Relaxed structures from a DFT study of the aqueous cleavage of the Ge-Si bond of GeF3-SiH3 (a cluster model of SiGe) by F⁻; 3 further explicit waters

They can include metastable forms and fragments. Learned potentials proposed many of the starting structures.

The reactants' complex (4 F, 1 Ge, 9 H, 3 O and 1 Si atoms, charge -1, singlet), relaxed in B3LYP-D4 in a continuum of water:
18
pbc="F F F"
F -0.649 -0.434 -1.945
Ge 0.675 -0.977 -0.919
F -0.233 -1.721 0.405
F 1.137 0.558 -0.16
Si 2.452 -2.266 -1.919
F -2.051 1.95 1.687
O 0.252 1.168 2.637
O -0.88 2.816 -0.476
O -2.859 -0.415 0.957
H 1.776 -3.465 -2.45
H 3.002 -1.372 -2.957
H 3.375 -2.535 -0.8
H 0.724 0.924 1.826
H -0.636 1.476 2.308
H -0.139 2.198 -0.566
H -1.351 2.503 0.345
H -2.556 0.494 1.237
H -2.038 -0.903 0.788

The products' complex (4 F, 1 Ge, 9 H, 3 O and 1 Si atoms, charge -1, singlet), relaxed in B3LYP-D4 in a continuum of water:
18
pbc="F F F"
F -1.405 -1.031 3.472
Ge -0.88 -0.084 2.062
F 0.373 1.141 2.366
F 0.484 -1.313 1.844
Si -0.015 2.024 -1.549
F -2.147 1.157 2.457
O -0.296 -1.984 -1.32
O 2.197 -1.444 -0.25
O -1.573 -0.351 0.462
H 0.612 3.043 -2.429
H -0.789 1.076 -2.386
H 1.049 1.297 -0.818
H -0.43 -1.564 -2.184
H 1.693 -1.327 0.584
H -0.915 2.704 -0.588
H 0.651 -1.82 -1.099
H 2.456 -0.546 -0.508
H -1.066 -0.979 -0.115

An intermediate (4 F, 1 Ge, 9 H, 3 O and 1 Si atoms, charge -1, singlet), relaxed in B3LYP-D4 in a continuum of water:
18
pbc="F F F"
F -0.712 -1.41 -0.509
Ge 0.237 -0.874 0.922
F -1.106 -1.565 2.004
F -0.309 0.775 1.391
Si 2.09 -2.052 1.875
F 1.415 -0.009 -0.309
O -2.661 1.806 0.117
O 0.685 1.849 -2.115
O -1.779 0.569 -2.252
H 2.998 -1.025 2.435
H 1.612 -2.976 2.927
H 2.745 -2.788 0.769
H -1.913 1.52 0.671
H -2.449 1.414 -0.76
H 0.598 2.699 -1.658
H 0.999 1.221 -1.424
H -0.94 1.085 -2.307
H -1.51 -0.238 -1.775

An intermediate (4 F, 1 Ge, 9 H, 3 O and 1 Si atoms, charge -1, singlet), relaxed in B3LYP-D4 in a continuum of water:
18
pbc="F F F"
F 2.027 0.065 -0.273
Ge 1.04 0.03 1.367
F 2.625 0.049 2.213
F 0.198 0.156 3.06
Si -0.102 -2.008 0.865
F -3.163 0.534 -0.72
O -1.075 1.645 -1.257
O 0.69 0.049 -2.593
O 0.501 1.721 0.979
H 0.177 -2.439 -0.524
H 0.373 -3.03 1.829
H -1.551 -1.766 1.055
H -2.281 0.986 -0.941
H -0.517 1.063 -1.835
H 1.246 -0.016 -1.781
H 0.359 -0.85 -2.741
H -0.011 2.068 1.729
H -0.536 1.743 -0.432

An intermediate (4 F, 1 Ge, 9 H, 3 O and 1 Si atoms, charge -1, singlet), relaxed in B3LYP-D4 in a continuum of water:
18
pbc="F F F"
F 1.757 0.28 2.782
Ge 0.324 -0.16 1.706
F 0.278 -1.842 2.408
F -0.931 0.309 3.021
Si 0.056 1.95 0.586
F 1.497 -0.907 0.391
O 1.356 -0.612 -2.252
O -1.342 -0.408 -2.009
O -1.362 -1.015 0.574
H 0.974 2.076 -0.575
H 0.361 3.031 1.558
H -1.343 2.11 0.116
H 1.77 0.232 -2.487
H 1.481 -0.695 -1.276
H -1.778 -1.062 -2.577
H -0.375 -0.476 -2.222
H -1.346 -1.981 0.67
H -1.378 -0.831 -0.414

An intermediate (4 F, 1 Ge, 9 H, 3 O and 1 Si atoms, charge -1, singlet), relaxed in B3LYP-D4 in a continuum of water:
18
pbc="F F F"
F 2.389 -0.517 1.709
Ge 0.814 0.273 1.027
F 0.998 -0.901 -0.648
F 0.545 1.214 2.629
Si 1.958 1.963 -0.224
F -0.878 1.078 0.312
O -2.667 -0.431 -0.725
O -0.205 -1.136 1.626
O -0.953 -2.051 -1.512
H 3.398 1.63 -0.392
H 1.359 2.112 -1.576
H 1.871 3.279 0.466
H -2.031 0.222 -0.303
H -3.099 0.043 -1.452
H -0.08 -1.591 -1.136
H -1.751 -1.412 -1.214
H -0.604 -0.87 2.468
H -1.064 -2.903 -1.055
